Relaxed structures: Si/Si0.53125Ge0.46875 on Si0.53125Ge0.46875(001)

Each layer is strained to the substrate's lattice, and an alloy is one quasirandom cell.

A superlattice of the two layers (Ge21Si75), relaxed in r2SCAN:
96
Lattice="7.8263 0 0 0 7.8263 0 0 0 32.6256" pbc="T T T"
Si 3.909 0.022 0.677
Si 0.006 3.935 0.663
Si 3.909 3.891 0.677
Si 0.005 7.805 0.665
Si 1.954 0 2.011
Si 5.873 0 2.002
Si 1.954 3.913 2.01
Si 5.873 3.913 2.001
Si 1.95 1.957 3.349
Si 5.877 1.957 3.343
Si 1.96 5.87 3.349
Si 5.868 5.87 3.343
Si 3.915 1.957 4.679
Si 7.825 1.957 4.69
Si -0.001 5.87 4.682
Si 3.915 5.87 4.687
Si 3.914 0.002 6.024
Si 0 3.915 6.024
Si 3.914 3.912 6.023
Si 0 7.825 6.024
Si 1.956 0 7.363
Si 5.87 0 7.363
Si 1.956 3.913 7.363
Si 5.87 3.913 7.363
Si 1.955 1.957 8.703
Si 5.871 1.957 8.701
Si 1.956 5.869 8.703
Si 5.87 5.869 8.701
Si 3.914 1.957 10.039
Si 7.825 1.957 10.044
Si 3.914 5.869 10.038
Si 7.825 5.869 10.045
Si 7.823 0 11.384
Si 3.915 3.914 11.376
Si 7.824 3.912 11.386
Si 3.915 7.825 11.375
Si 1.961 0 12.713
Si 5.864 0 12.724
Si 1.962 3.913 12.715
Si 5.863 3.913 12.726
Si 1.965 1.955 14.052
Si 5.858 1.955 14.067
Si 1.961 5.871 14.052
Si 5.863 5.871 14.067
Si 0.005 1.956 15.37
Si 3.905 1.953 15.421
Si 0.005 5.87 15.38
Si 3.905 5.872 15.411
Si 3.889 3.918 16.749
Ge 0.024 0.005 16.758
Ge 0.024 3.907 16.756
Si 3.889 7.82 16.762
Si 1.987 3.912 18.136
Si 1.981 7.825 18.146
Ge 5.836 3.913 18.151
Ge 5.843 7.825 18.161
Si 1.992 1.96 19.476
Si 5.835 1.96 19.537
Si 1.946 5.864 19.475
Si 5.88 5.864 19.537
Si 0.017 5.843 20.845
Ge 0.017 1.983 20.853
Si 3.896 1.958 20.879
Ge 3.896 5.869 20.888
Si 3.882 0.03 22.244
Si 0.031 3.943 22.241
Si 3.883 3.884 22.243
Ge 0.031 7.794 22.242
Si 1.986 0.001 23.622
Ge 5.838 0.001 23.625
Si 1.961 3.914 23.6
Ge 5.866 3.914 23.6
Ge 1.938 1.962 24.996
Ge 2 5.865 24.996
Ge 5.888 1.963 25.058
Ge 5.826 5.864 25.057
Si 0.019 1.958 26.414
Ge 0.017 5.87 26.414
Ge 3.894 1.963 26.467
Si 3.893 5.864 26.465
Ge 0.034 0.032 27.82
Ge 0.034 3.882 27.821
Si 3.88 3.943 27.83
Si 3.881 7.797 27.82
Si 1.984 0 29.215
Ge 5.842 0 29.205
Si 1.982 3.914 29.219
Ge 5.844 3.914 29.209
Si 1.997 1.956 30.552
Si 5.832 1.956 30.588
Si 1.937 5.871 30.552
Si 5.892 5.871 30.588
Ge 0.008 1.956 31.917
Si 3.907 1.956 31.946
Si 0.009 5.871 31.928
Ge 3.907 5.87 31.935
